Relaxed structures: amorphous SiO2/HfO2 with an oxide layer of 75% Sc and 25% Na

Each slab has the added oxide between SiO2 below and HfO2 above. Learned potentials melted, quenched and relaxed it. DFT then relaxed only its middle, for up to 12 steps.

A slab (Hf24Na2O106Sc6Si24), relaxed in r2SCAN:
162
Lattice="10.5 0 0 0 10.5 0 0 0 28" pbc="T T F"
O 8.869 8.301 5.115
O 10.175 5.834 5.237
O 0.759 0.532 5.373
O 0.396 3.266 5.418
O 6.502 7.397 5.363
O 6.655 10.052 5.366
O 6.299 2.237 5.502
O 8.28 4 5.517
O 0.887 8.255 5.677
Si 10.03 7.358 5.803
Si 7.415 8.677 5.76
Si 9.808 4.388 5.911
O 5.803 4.938 5.915
Si 6.811 3.659 6.109
Si 0.844 1.93 6.223
Si 6.358 0.833 6.347
Si 0.954 9.727 6.359
Si 6.037 6.415 6.558
O 2.39 1.992 6.787
O 2.43 9.941 7.027
O 4.859 0.7 7.063
O 7.738 0.859 7.245
O 4.779 7.23 7.2
O 10.222 1.77 7.423
O 9.678 7.114 7.367
O 7.6 8.695 7.402
O 10.159 9.803 7.381
Si 3.263 0.778 7.497
O 9.866 4.404 7.526
O 6.827 3.411 7.705
O 7.197 6.24 7.717
Si 9.21 0.554 7.892
Si 8.287 7.394 8.135
O 2.878 5.903 8.267
O 4.265 3.652 8.524
Si 3.914 7.117 8.543
O 1.406 3.946 8.797
Si 5.827 3.278 8.966
Si 10.299 4.102 9.008
Si 2.908 4.49 9.049
O 3.175 1.028 9.069
O 3.202 8.392 9.225
O 8.954 0.44 9.479
O 5.971 1.805 9.654
O 9.167 5.143 9.708
O 4.964 6.555 9.719
O 8.562 7.787 9.66
O 0.716 8.081 9.902
O 10.064 2.848 10.018
O 6.567 4.208 10.057
Si 2.16 8.55 10.482
O 2.927 4.737 10.625
Si 3.094 0.814 10.668
Si 7.887 4.88 10.709
Si 9.811 7.922 10.696
O 2.007 10.131 10.896
Si 8.794 0.206 11.059
O 4.554 0.264 11.177
Si 5.889 1.196 11.165
Si 5.504 6.416 11.243
O 2.718 2.162 11.437
O 7.124 6.154 11.355
O 7.17 0.107 11.45
O 9.551 9.349 11.477
Si 9.826 2.923 11.617
O 9.957 6.744 11.745
O 8.572 3.953 11.884
O 2.528 7.827 11.866
O 9.461 1.385 11.974
O 5.35 7.894 11.954
O 5.846 2.296 12.31
O 4.617 5.506 12.314
O 0.555 3.675 12.416
Hf 2.663 3.926 12.379
Sc 10.248 5.578 13.214
Sc 3.741 7.087 13.249
Na 0.942 9.397 13.243
Hf 6.439 8.998 13.264
O 8.202 8.483 13.678
O 2.044 5.609 13.79
O 5.5 0.045 14.039
O 3.324 2.962 14.024
Sc 5.178 2.063 14.17
O 8.591 5.615 14.2
O 2.436 0.281 14.343
O 8.631 2.709 14.618
O 0.167 7.149 14.597
O 5.247 7.937 14.56
O 2.692 7.838 14.923
Si 1.629 6.627 15.097
Sc 3.904 9.725 15.119
O 5.785 3.57 15.232
Hf 7.564 4.257 15.291
Sc 8.693 7.432 15.282
Hf 2.321 1.958 15.472
O 0.745 3.405 15.778
O 4.123 1.077 16.085
O 7.325 8.882 16.113
Hf 9.607 2.186 16.22
O 0.708 0.797 16.31
O 7.325 6.116 16.314
O 1.488 5.962 16.552
Hf 5.675 7.526 16.677
O 4.627 5.841 16.827
O 4.571 9.19 17.022
O 8.308 3.63 17.092
O 8.345 0.913 17.22
O 2.838 2.946 17.281
O 9.24 7.629 17.427
Hf 1.181 4.276 17.695
Hf 8.065 9.326 17.875
Hf 4.627 0.535 18.015
O 5.565 2.385 18.032
Hf 4.55 4.261 17.957
O 0.064 2.549 18.194
Hf 8.126 6.018 18.235
Hf 0.914 0.757 18.317
Na 0.825 7.461 18.43
O 6.802 7.697 18.374
Sc 7.485 2.192 18.5
O 2.772 0.038 18.674
O 9.969 5.18 18.675
O 9.968 9.995 18.74
O 6.447 10.437 18.73
O 6.436 4.825 18.754
O 2.814 4.89 18.788
O 1.103 1.1 20.378
O 4.607 1.095 20.377
O 8.111 1.099 20.382
O 4.609 6.346 20.387
O 8.114 6.348 20.386
O 1.107 6.351 20.39
O 1.11 3.823 20.586
O 4.606 3.819 20.576
O 8.112 3.822 20.581
O 1.111 9.07 20.578
O 4.612 9.068 20.572
O 8.115 9.071 20.575
Hf 2.86 4.937 20.873
Hf 6.359 4.936 20.867
Hf 9.861 4.939 20.874
Hf 2.861 10.185 20.858
Hf 6.363 10.186 20.861
Hf 9.862 10.19 20.864
Hf 1.108 2.348 21.968
Hf 4.607 2.348 21.963
Hf 8.109 2.35 21.968
Hf 1.112 7.604 21.973
Hf 4.613 7.602 21.968
Hf 8.114 7.602 21.968
O 2.857 1.054 22.329
O 6.358 1.055 22.334
O 9.859 1.057 22.338
O 2.861 6.309 22.344
O 6.364 6.306 22.338
O 9.861 6.309 22.348
O 2.861 3.496 22.401
O 6.356 3.496 22.391
O 9.858 3.499 22.4
O 6.362 8.748 22.389
O 2.864 8.751 22.391
O 9.863 8.753 22.396

A slab (Hf24Na2O106Sc6Si24), relaxed in r2SCAN:
162
Lattice="10.5 0 0 0 10.5 0 0 0 28" pbc="T T F"
O 4.819 0.511 5.196
O 5.513 8.206 5.348
O 2.461 5.691 5.359
O 10.147 10.12 5.436
O 2.208 0.648 5.524
O 3.628 3.132 5.55
O 5.112 5.533 5.536
O 7.657 6.452 5.501
O 1.726 8.403 5.463
O 7.354 10.024 5.463
O 10.402 6.494 5.73
Si 5.764 9.775 5.791
Si 3.611 1.467 5.872
Si 6.106 6.777 5.939
Si 1.202 9.896 5.942
Si 3.704 4.766 5.962
Si 1.471 6.856 5.997
Si 8.765 9.824 6.28
Si 8.962 6.721 6.471
O 8.879 8.307 6.876
O 5.441 9.821 7.398
O 8.666 0.412 7.47
O 3.866 1.414 7.473
O 6.324 6.992 7.545
O 1.096 9.805 7.547
O 8.414 3.063 7.618
O 3.632 4.993 7.583
O 1.766 6.825 7.606
O 8.94 5.704 7.751
Si 5.03 0.634 8.29
O 6.371 1.542 8.34
Si 7.987 1.631 8.267
Si 3.048 6.274 8.428
Si 8.961 4.293 8.548
O 4.09 7.516 8.626
O 0.04 3.918 8.908
Si 5.711 7.564 8.923
Si 1.083 10.282 9.082
O 0.736 1.364 9.274
O 6.588 8.829 9.342
O 2.571 9.891 9.507
O 4.836 0.287 9.869
O 8.277 1.607 9.909
O 2.634 5.707 9.875
Si 0.645 2.811 10.008
O 8.181 4.269 9.953
O 0.141 9.359 9.994
O 5.688 6.683 10.32
O 2.067 3.3 10.543
Na 0.393 5.917 10.484
Si 3.626 10.044 10.684
Sc 7.389 9.819 10.822
Si 8.416 2.955 10.954
Si 2.948 4.6 11.099
O 10.036 2.867 11.23
O 4.474 4.197 11.324
O 3.951 8.573 11.298
O 8.801 8.619 11.484
Si 10.387 8.837 11.533
Si 5.215 7.562 11.616
O 3.057 0.595 11.763
O 0.648 7.511 11.986
O 6.369 8.571 12.053
O 7.509 3.24 12.22
O 7.128 0.572 12.327
O 2.238 5.238 12.373
O 0.239 10.037 12.573
Sc 5.857 4.414 12.716
O 5.109 6.454 12.793
O 4.945 2.115 13.093
Si 3.669 1.038 13.201
Sc 7.7 7.873 13.404
Si 6.083 0.875 13.472
O 7.936 5.937 13.476
O 4.782 10.293 13.535
Sc 1.593 6.639 13.624
Si 10.457 9.74 14.188
O 9.09 8.876 14.304
Na 8.759 2.132 14.381
O 3.44 7.372 14.412
O 2.71 0.886 14.459
Si 4.911 6.619 14.619
O 5.417 4.994 14.691
O 0.532 5.387 14.714
O 1.147 8.674 14.7
O 0.011 0.738 14.832
O 6.06 7.816 14.797
O 6.671 1.203 14.889
Sc 3.254 9.434 14.973
Sc 9.016 5.539 15.065
O 9.522 3.797 16.103
O 4.761 6.519 16.441
O 4.737 9.827 16.403
O 7.411 6.221 16.53
O 1.766 2.942 16.628
O 4.689 2.881 16.554
O 9.96 6.59 16.605
Hf 0.853 1.057 16.658
O 7.18 2.996 16.679
O 2.023 6.479 16.699
O 2.174 9.872 16.667
Hf 5.895 4.611 16.802
Hf 0.784 4.766 16.782
O 10.161 9.82 16.826
O 7.274 9.907 16.78
Hf 6.085 1.237 16.885
Hf 6.094 8.212 16.884
Hf 0.733 8.154 17.066
O 9.814 1.464 17.899
Hf 3.326 2.911 18.078
Hf 8.644 3.118 18.074
Hf 3.423 6.442 18.146
Hf 8.649 6.431 18.205
Hf 3.516 9.946 18.205
Hf 8.7 9.985 18.169
O 4.598 1.139 18.334
O 4.545 4.714 18.288
O 4.62 8.173 18.346
O 9.905 4.729 18.395
O 2.054 1.147 18.527
O 2.072 4.678 18.542
O 7.352 1.228 18.581
O 7.259 4.721 18.594
O 7.309 8.102 18.559
O 9.824 8.144 18.556
O 2.074 8.201 18.625
O 3.197 2.937 20.251
O 8.449 2.938 20.269
O 3.192 6.436 20.25
O 8.444 6.441 20.268
O 8.453 9.947 20.269
O 3.198 9.95 20.252
O 0.667 2.937 20.455
O 5.923 2.94 20.461
O 0.664 6.436 20.452
O 5.919 6.441 20.455
O 0.67 9.939 20.457
O 5.924 9.942 20.46
Hf 1.784 1.189 20.737
Hf 1.78 4.687 20.735
Hf 1.779 8.188 20.733
Hf 7.039 1.191 20.754
Hf 7.035 4.69 20.751
Hf 7.034 8.191 20.752
Hf 4.444 2.939 21.842
Hf 4.442 6.439 21.839
Hf 4.447 9.942 21.84
Hf 9.701 2.935 21.852
Hf 9.698 6.435 21.851
Hf 9.703 9.938 21.852
O 3.153 1.194 22.213
O 8.407 1.19 22.23
O 3.15 4.691 22.208
O 8.403 4.689 22.225
O 3.15 8.191 22.202
O 8.404 8.19 22.225
O 0.35 1.187 22.272
O 5.593 1.189 22.274
O 0.346 4.686 22.27
O 5.589 4.692 22.269
O 0.346 8.184 22.267
O 5.589 8.19 22.27

A slab (Hf24Na2O106Sc6Si24), relaxed in r2SCAN:
162
Lattice="10.5 0 0 0 10.5 0 0 0 29" pbc="T T F"
O 3.032 5.545 5.439
O 3.666 2.724 5.516
O 1.016 7.548 5.474
O 8.821 7.913 5.74
O 10.329 9.98 5.664
O 4.324 0.111 5.9
O 6.169 8.656 5.864
O 1.853 0.997 6.047
O 6.963 6.157 6.104
Si 2.386 6.914 6.121
O 3.54 8.05 6.102
Si 10.304 8.427 6.142
O 9.912 2.078 6.16
Si 3.625 4.202 6.205
Si 3.38 1.358 6.367
Si 7.364 7.682 6.408
Si 4.714 9.126 6.445
Si 0.332 0.782 6.483
O 7.902 3.769 6.592
O 5.187 4.408 6.573
O 10.488 4.592 6.884
Si 6.7 4.818 6.95
Si 9.413 3.357 7.028
O 2.556 3.998 7.429
O 1.871 6.428 7.605
Si 1.29 4.928 7.841
O 10.494 8.426 7.773
O 3.558 1.579 7.974
O 7.48 7.823 8.007
O 4.841 9.188 8.046
O 0.295 0.471 8.086
O 9.469 2.91 8.588
O 6.757 5.049 8.561
Si 10.331 9.633 8.862
O 4.723 3.605 9.188
Si 4.225 2.068 9.347
O 0.902 4.548 9.348
Si 7.728 8.304 9.517
Si 5.132 9.838 9.496
O 5.411 0.954 9.575
O 8.883 9.478 9.558
Si 5.602 4.879 9.763
Si 10.264 3.519 9.898
O 1.01 9.226 9.884
O 6.386 9.011 10.108
O 4.514 6.031 10.259
O 8.159 6.958 10.294
O 3.737 9.674 10.267
O 3.128 2.02 10.532
O 9.229 4.438 10.72
O 0.491 2.32 10.774
Si 2.301 9.248 10.833
O 6.646 4.796 11.011
Si 8.108 5.542 11.104
Si 1.854 1.674 11.444
O 2.584 7.749 11.376
Si 3.496 6.366 11.556
O 1.839 0.048 11.77
O 2.565 5.113 11.921
O 8.377 6.046 12.609
O 2.086 2.271 12.937
O 4.245 6.547 13.02
O 6.201 8.916 13.653
Na 10.124 9.843 13.666
O 8.546 3.686 13.766
O 8.057 0.535 13.865
Sc 2.843 5.077 13.903
Si 8.085 5.202 13.957
Si 1.323 2.446 14.343
O 6.502 5.366 14.301
Sc 5.494 7.289 14.437
O 1.034 4.021 14.468
Si 7.253 9.804 14.515
O 0.047 1.496 14.607
Sc 8.592 2.174 14.929
O 1.744 6.364 14.956
Na 3.955 10.32 15.018
O 8.935 5.898 15.171
O 8.366 8.805 15.155
O 1.44 9.647 15.151
O 3.923 4.023 15.326
O 2.217 1.994 15.63
O 6.681 2.53 15.629
O 3.937 7.927 15.75
O 6.238 10.438 15.656
Sc 5.826 4.49 16.023
Hf 0.242 5.221 15.975
Hf 1.9 8.005 16.167
O 6.331 6.918 16.36
Hf 0.826 0.618 16.537
Si 6.076 1.307 16.506
O 9.497 3.605 16.645
Sc 8.518 7.478 16.573
O 0.116 7.134 16.717
O 4.495 1.504 16.773
O 9.428 0.448 17.011
Hf 3.213 3.144 17.172
O 1.625 4.679 17.441
O 4.408 4.974 17.538
O 1.514 9.584 17.6
Hf 4.829 7.551 17.651
O 6.718 3.939 17.776
O 6.803 1.094 17.954
O 1.619 1.903 18.121
O 5.003 9.417 18.055
O 8.765 5.89 18.175
O 2.752 7.378 18.256
Hf 8.603 3.85 18.426
O 8.347 8.522 18.464
Hf 8.545 0.113 18.834
O 4.464 2.61 19.018
O 6.032 6.762 19.094
O 9.252 2.07 19.191
Hf 1.574 5.714 19.247
Hf 5.085 0.498 19.268
Hf 5.283 4.482 19.266
Hf 1.605 8.955 19.437
Hf 7.949 6.884 19.611
O 0.48 7.346 19.62
Sc 0.651 2.104 19.82
O 0.095 4.319 19.811
O 10.489 10.245 19.852
O 7.208 4.719 20.029
O 3.302 4.928 19.953
O 3.318 10.038 19.97
O 6.838 10.242 19.991
O 1.634 0.894 21.584
O 5.141 0.896 21.579
O 8.644 0.891 21.588
O 1.63 6.142 21.584
O 5.14 6.141 21.58
O 8.636 6.141 21.584
O 1.635 3.617 21.773
O 5.137 3.62 21.773
O 8.635 3.613 21.773
O 1.639 8.87 21.775
O 5.143 8.871 21.764
O 8.645 8.866 21.775
Hf 3.385 4.738 22.066
Hf 6.889 4.738 22.067
Hf 10.384 4.736 22.066
Hf 3.392 9.989 22.062
Hf 6.895 9.989 22.062
Hf 10.391 9.989 22.073
Hf 1.637 2.153 23.165
Hf 5.139 2.154 23.162
Hf 8.637 2.152 23.168
Hf 1.635 7.403 23.164
Hf 5.138 7.406 23.157
Hf 8.638 7.401 23.166
O 3.393 0.865 23.529
O 6.889 0.866 23.531
O 10.392 0.864 23.545
O 3.386 6.117 23.53
O 6.889 6.116 23.536
O 10.386 6.112 23.536
O 3.386 3.306 23.593
O 6.886 3.307 23.597
O 10.385 3.305 23.593
O 3.392 8.556 23.587
O 6.886 8.557 23.587
O 10.389 8.554 23.6

A slab (Hf24Na2O106Sc6Si24), relaxed in r2SCAN:
162
Lattice="10.5 0 0 0 10.5 0 0 0 29" pbc="T T F"
O 9.397 2.346 5.483
O 0.727 4.237 5.516
O 8.346 4.826 5.49
Si 9.644 3.925 5.885
O 1.41 1.772 5.952
O 10.32 10.194 5.974
O 6.551 6.678 6.096
O 3.377 3.662 6.16
Si 10.37 1.303 6.269
Si 1.814 3.294 6.363
O 2.364 9.515 6.478
Si 7.235 5.285 6.606
O 4.699 8.564 6.702
O 6.019 4.172 6.751
Si 0.819 9.331 6.928
O 4.219 6.012 7.021
Si 4.443 4.417 7.144
Si 5.361 7.169 7.088
O 0.429 7.787 7.257
O 9.6 4.135 7.471
Si 3.451 9.07 7.606
O 9.992 1.498 7.85
O 1.483 3.366 7.961
O 7.773 5.666 8.116
O 2.749 7.837 8.444
O 0.869 9.965 8.429
Si 0.24 4.218 8.59
Si 1.226 7.245 8.605
O 5.928 7.349 8.616
O 4.053 10.207 8.609
O 4.112 3.984 8.669
O 0.948 5.666 8.701
Si 10.428 0.563 9.104
Si 7.105 6.507 9.365
O 3.978 1.717 9.81
O 6.329 0.261 9.903
O 9.041 0.271 9.924
Si 4.702 0.315 9.995
Si 3.804 3.26 10.04
O 10.296 3.598 10.017
O 0.691 7.787 9.986
O 8.193 7.453 10.131
O 0.945 1.267 10.167
O 6.416 5.609 10.512
O 2.321 3.592 10.557
Si 7.666 0.33 10.841
Si 0.969 2.78 10.797
O 4.831 3.652 11.171
Si 0.745 7.308 11.524
O 4.273 10.432 11.54
Si 8.477 8.034 11.646
Si 5.619 4.918 11.742
O 7.525 1.668 11.753
O 7.739 9.486 11.77
O 0.251 5.855 11.937
Na 1.819 0.029 12.009
O 2.276 7.606 11.981
O 10.081 8.423 11.97
O 0.916 2.455 12.365
O 4.48 5.87 12.4
O 6.669 4.17 12.719
O 9.08 3.432 12.842
O 8.135 6.946 12.777
O 4.614 8.341 12.834
Si 7.543 2.809 12.948
Si 3.564 7.134 12.901
Si 4.528 9.919 13.135
Si 10.374 2.668 13.586
Hf 9.55 5.691 13.625
O 3.097 10.217 13.897
O 5.711 0.018 14.004
Na 9.778 9.29 13.99
O 9.964 1.319 14.279
O 7.32 2.247 14.42
O 2.927 6.85 14.359
O 0.245 3.923 14.566
O 10.353 7.12 14.613
O 8.276 5.167 15.064
O 5.647 7.463 15.133
O 2.043 1.733 15.2
Si 2.422 0.177 15.366
O 1.09 9.703 15.539
O 8.417 9.923 15.575
Hf 6.822 0.592 15.65
O 3.636 4.399 15.657
Sc 7.258 6.76 15.844
Hf 4.227 6.368 15.859
Sc 1.796 3.528 16.069
Sc 1.16 7.429 16.07
Sc 9.948 0.523 16.223
Sc 8.922 3.553 16.172
O 5.657 1.92 16.738
O 5.938 5.386 16.676
O 0.968 5.458 16.735
O 3.366 10.457 16.666
O 8.211 1.782 16.864
O 0.122 2.573 16.971
Hf 4.875 3.671 17.132
O 3.093 7.433 17.068
O 7.304 7.362 17.722
O 10.481 7.681 17.735
O 3.161 2.641 17.767
O 8.831 4.627 17.796
O 6.702 10.292 17.756
O 0.02 0.181 18.165
O 3.767 5.048 18.471
Hf 10.466 5.708 18.503
Hf 3.434 0.2 18.634
Hf 6.862 1.676 18.613
O 6.292 3.639 18.641
Sc 7.103 5.514 18.794
Hf 10.488 2.066 18.933
O 4.672 9.121 18.96
O 0.924 3.97 19.123
Hf 3.459 7.444 19.069
Hf 6.772 8.687 19.05
O 2.127 9.214 19.159
Hf 10.494 8.96 19.254
Hf 2.828 3.647 19.439
O 5.051 1.24 19.541
O 1.863 1.486 19.608
O 8.657 1.638 19.586
O 1.644 6.542 19.615
O 5.414 6.741 19.578
O 8.596 9.27 19.562
O 8.802 6.311 19.651
O 3.45 2.651 21.211
O 6.95 2.653 21.212
O 10.444 2.655 21.213
O 3.449 7.903 21.223
O 6.951 7.905 21.224
O 10.443 7.906 21.226
O 3.451 0.124 21.409
O 6.952 0.125 21.412
O 10.451 0.127 21.412
O 3.452 5.378 21.415
O 6.953 5.378 21.416
O 10.452 5.38 21.419
Hf 1.701 1.24 21.694
Hf 5.203 1.239 21.694
Hf 8.701 1.243 21.697
Hf 1.702 6.492 21.708
Hf 5.204 6.491 21.708
Hf 8.701 6.496 21.712
Hf 3.452 3.902 22.797
Hf 6.953 3.902 22.8
Hf 10.452 3.904 22.8
Hf 3.452 9.158 22.803
Hf 6.952 9.157 22.806
Hf 10.45 9.159 22.807
O 1.701 2.61 23.165
O 5.202 2.609 23.166
O 8.7 2.61 23.172
O 1.705 5.05 23.231
O 5.202 5.049 23.23
O 8.703 5.051 23.232
O 1.699 7.863 23.178
O 5.201 7.862 23.18
O 8.699 7.863 23.186
O 1.703 10.305 23.225
O 5.2 10.305 23.226
O 8.702 10.306 23.228

A slab (Hf24Na2O106Sc6Si24), relaxed in r2SCAN:
162
Lattice="10.5 0 0 0 10.5 0 0 0 28" pbc="T T F"
O 9.19 0.723 5.098
O 6.332 1.3 5.077
O 3.861 0.31 5.241
O 1.359 10.039 5.324
O 3.289 8.157 5.504
O 3.444 5.372 5.657
Si 7.74 1.018 5.852
Si 4.929 1.329 5.931
Si 2.856 9.693 5.887
Si 10.483 0.13 5.969
O 4.402 2.863 6.011
Si 3.821 6.833 6.283
O 5.456 6.79 6.301
Si 3.469 4.04 6.606
O 7.414 4.981 6.57
O 7.447 10.14 6.633
O 1.947 3.514 6.656
O 8.003 7.577 6.666
O 0.426 1.409 6.839
O 7.867 2.301 6.838
O 9.841 3.925 6.804
O 9.927 9.384 6.843
Si 6.879 6.454 6.995
Si 0.567 2.962 7.231
Si 8.284 3.799 7.266
Si 8.409 9.022 7.271
O 5.157 0.792 7.465
O 3.045 9.826 7.517
O 3.082 6.84 7.762
O 3.98 4.497 8.112
O 5.314 8.679 8.285
Si 4.472 10.071 8.29
O 6.716 6.516 8.614
O 0.556 2.949 8.849
O 8.104 3.951 8.858
Si 3.473 5.826 8.944
O 8.279 9.181 8.864
Si 5.801 7.559 9.398
O 4.334 0.032 9.808
O 5.739 3.055 9.949
O 4.562 6.635 9.858
O 2.361 5.441 10.066
Si 1.169 2.452 10.24
O 2.819 2.673 10.162
Si 7.304 3.498 10.25
Si 7.706 9.446 10.328
O 0.763 0.881 10.42
O 6.675 0.168 10.646
O 6.687 8.176 10.617
Si 4.303 2.944 10.752
O 8.271 2.408 11.031
O 9.028 9.819 11.226
Si 5.011 0.045 11.35
O 0.476 3.377 11.361
O 4.277 4.459 11.502
O 7.355 4.604 11.487
Si 2.916 5.518 11.611
Si 0.109 10.408 11.559
O 1.148 9.168 11.696
O 4.537 1.658 11.752
O 2.938 7.085 11.973
O 3.822 9.536 11.953
Hf 9.328 3.971 12.237
Si 2.549 8.64 12.388
Sc 7.788 0.957 12.537
O 9.785 5.833 12.685
O 10.228 0.832 12.807
O 2.208 4.83 12.88
O 5.899 10.498 12.851
Sc 5.831 4.457 13.287
O 6.681 2.506 13.477
O 4.164 3.284 13.858
O 5.358 6.225 13.896
Hf 4.904 1.338 14.03
O 1.745 2.426 13.988
O 9.226 3.112 14.007
O 9.317 8.205 14.02
O 2.293 8.584 13.961
Si 2.615 3.758 14.055
Si 9.483 6.583 14.081
O 8.311 0.408 14.405
Na 3.221 6.651 14.552
O 8.105 5.951 14.669
Hf 0.053 1.708 14.767
O 3.825 0 14.98
O 0.246 6.311 15.089
Sc 7.594 2.357 15.415
O 2.535 4.619 15.405
O 0.487 10.328 15.373
Hf 9.091 9.431 15.495
O 6.032 1.084 15.63
O 5.988 4.346 15.579
Hf 6.397 6.452 15.598
Sc 2.284 9.502 15.699
O 7.504 8.272 16.257
O 9.189 1.525 16.426
Sc 5.329 9.822 16.421
O 0.853 2.678 16.539
Si 0.758 6.871 16.521
O 2.284 7.497 16.475
O 4.93 7.767 16.495
O 10.352 8.195 16.864
O 3.778 2.737 17.128
O 7.083 2.796 17.334
Hf 2.143 4.065 17.281
Hf 5.491 3.974 17.5
O 0.794 5.62 17.555
O 6.628 5.912 17.625
O 3.765 10.123 17.582
O 3.779 5.301 17.938
O 6.605 10.018 18.032
Hf 10.48 1.696 18.189
Hf 3.572 7.288 18.229
O 1.409 0.259 18.309
Hf 7.054 7.91 18.29
O 9.197 0.107 18.527
Hf 3.382 1.306 18.566
Hf 7.393 1.277 18.64
Sc 0.13 9.125 18.735
O 1.83 2.761 18.974
Na 9.53 5.385 19.034
O 5.33 2.346 19.059
O 8.939 2.675 19.106
O 5.237 7.923 19.129
O 8.851 7.915 19.085
O 1.885 8.027 19.073
O 0.092 1.332 20.716
O 3.589 1.333 20.718
O 7.091 1.332 20.717
O 0.093 6.583 20.72
O 3.59 6.582 20.721
O 7.088 6.584 20.721
O 0.089 3.854 20.909
O 3.59 3.855 20.914
O 7.091 3.855 20.912
O 0.09 9.104 20.912
O 3.593 9.107 20.91
O 7.089 9.104 20.915
Hf 1.839 2.736 21.202
Hf 5.34 2.737 21.202
Hf 8.84 2.736 21.201
Hf 1.841 7.987 21.204
Hf 5.339 7.985 21.207
Hf 8.84 7.986 21.206
Hf 0.091 0.071 22.298
Hf 3.592 0.071 22.299
Hf 7.091 0.07 22.3
Hf 0.091 5.32 22.299
Hf 3.589 5.32 22.302
Hf 7.09 5.32 22.3
O 1.839 1.36 22.674
O 5.341 1.355 22.669
O 8.84 1.356 22.67
O 1.837 4.169 22.728
O 5.341 4.165 22.731
O 8.841 4.167 22.729
O 1.84 6.611 22.677
O 5.337 6.606 22.677
O 8.84 6.607 22.674
O 1.841 9.421 22.727
O 5.339 9.415 22.736
O 8.841 9.417 22.732

A slab (Hf24Na2O106Sc6Si24), relaxed in r2SCAN:
162
Lattice="10.5 0 0 0 10.5 0 0 0 29" pbc="T T F"
O 3.067 4.83 5.483
O 5.625 4.54 5.603
O 4.667 7.1 5.551
O 2.52 8.545 5.678
O 5.421 1.825 5.864
O 1.335 2.779 5.893
O 0.708 10.421 5.935
Si 4.436 5.567 5.997
O 0.04 7.7 6.013
O 4.965 9.688 5.996
O 9.241 5.176 6.123
Si 4.02 8.399 6.287
O 3.071 0.876 6.384
O 7.597 3.036 6.362
Si 1.106 8.886 6.395
Si 1.522 1.25 6.498
Si 5.995 3.208 6.468
Si 2.011 4.146 6.525
Si 4.64 0.647 6.629
Si 10.241 6.297 6.791
O 1.077 5.396 6.979
Si 8.636 4.002 7.093
O 4.352 5.691 7.618
O 9.753 3.099 7.834
O 2.792 3.655 7.878
O 3.855 8.33 7.917
O 1.115 1.322 8.043
O 5.402 3.393 7.992
O 1.316 8.785 8.022
O 5.012 0.699 8.213
O 7.817 4.798 8.249
O 9.558 6.74 8.21
Si 4.153 4.334 8.477
Si 10.461 2.067 8.851
Si 2.661 8.774 8.939
Si 8.626 5.834 9.179
O 7.4 6.993 9.631
O 3.184 10.132 9.601
Si 4.748 0.138 9.68
O 9.743 0.956 9.789
O 0.683 3.101 9.854
O 5.878 9.485 9.978
O 4.157 4.151 10.075
O 2.518 7.657 10.141
O 9.317 5.402 10.543
Si 6.464 8.011 10.532
O 4.704 1.438 10.637
O 5.045 7.288 10.922
Si 4.146 2.893 11.159
Na 0.261 7.634 11.154
Si 10.112 0.528 11.336
Si 1.059 3.082 11.41
Si 3.571 7.669 11.45
O 0.814 9.912 11.484
O 2.598 2.707 11.616
O 7.317 8.312 11.863
O 8.803 10.415 11.945
O 0.641 4.479 12.039
O 3.341 9.197 12.04
O 0.162 1.875 12.111
Si 9.66 5.171 12.191
O 5.019 3.197 12.429
O 3.11 6.657 12.611
Si 1.909 9.668 12.739
O 8.546 4.23 12.858
O 9.864 6.565 12.915
Si 7.808 9.492 12.883
Sc 6.543 4.054 13.298
O 6.651 10.462 13.387
Na 4.481 0.722 13.545
O 1.377 8.315 13.521
O 2.052 0.456 13.633
Si 2.646 7.316 14.074
O 8.639 8.937 14.145
O 6.017 5.563 14.298
Sc 0.741 1.784 14.548
O 0.389 3.804 14.647
O 3.732 8.369 14.604
O 7.11 2.959 14.802
Sc 9.74 7.433 14.817
O 9.34 1.673 14.923
Sc 7.332 0.965 15.067
O 2.175 6.202 15.111
Hf 8.987 3.733 15.279
O 8.371 5.883 15.421
O 5.326 0.483 15.717
Si 6.714 5.96 15.707
Sc 1.841 4.351 16.025
O 1.938 2.275 16.055
O 6.012 7.378 16.112
Hf 4.798 9.064 16.173
O 0.43 7.925 16.309
O 7.505 0.824 16.991
O 6.39 4.954 16.954
O 9.287 3.471 17.179
O 0.581 5.273 17.232
O 3.597 7.87 17.392
O 3.241 5.221 17.464
Hf 1.697 6.979 17.47
O 3.51 10.399 17.461
O 0.072 0.633 17.751
O 6.051 9.408 17.777
Hf 5.512 1.088 17.86
Hf 2.062 1.367 17.904
Sc 5.054 6.446 17.981
Hf 8.759 1.714 18.231
O 3.887 2.423 18.209
O 6.69 2.581 18.534
O 6.923 6.645 18.664
O 1.468 3.027 18.885
O 8.945 8.381 18.872
O 1.575 8.3 18.977
Hf 10.409 4.437 19.084
Hf 7.179 4.512 19.053
Hf 3.271 4.115 19.172
Hf 3.546 9.23 19.218
Hf 10.414 9.574 19.16
Hf 6.984 8.483 19.318
O 5.139 4.984 19.504
O 1.895 0.245 19.631
O 5.052 0.252 19.649
O 8.883 3.147 19.597
O 1.706 5.522 19.612
O 8.882 5.603 19.641
O 4.953 7.856 19.619
O 8.788 0.338 19.682
O 3.483 4.323 21.277
O 6.983 4.324 21.275
O 10.486 4.325 21.276
O 3.483 9.573 21.275
O 6.984 9.574 21.272
O 10.484 9.575 21.274
O 3.485 1.601 21.469
O 6.984 1.6 21.468
O 10.486 1.602 21.468
O 3.484 6.849 21.472
O 6.986 6.85 21.468
O 10.485 6.851 21.469
Hf 1.734 0.488 21.759
Hf 5.234 0.488 21.758
Hf 8.735 0.488 21.757
Hf 1.734 5.737 21.761
Hf 5.234 5.737 21.76
Hf 8.735 5.737 21.759
Hf 3.485 3.072 22.859
Hf 6.985 3.072 22.859
Hf 10.485 3.073 22.858
Hf 3.486 8.323 22.859
Hf 6.985 8.323 22.856
Hf 10.485 8.324 22.859
O 1.732 4.368 23.235
O 5.234 4.369 23.234
O 8.734 4.366 23.232
O 1.732 9.618 23.232
O 5.235 9.618 23.231
O 8.733 9.617 23.229
O 1.736 1.926 23.283
O 5.235 1.927 23.283
O 8.734 1.926 23.282
O 1.735 7.176 23.284
O 5.236 7.178 23.282
O 8.735 7.176 23.284
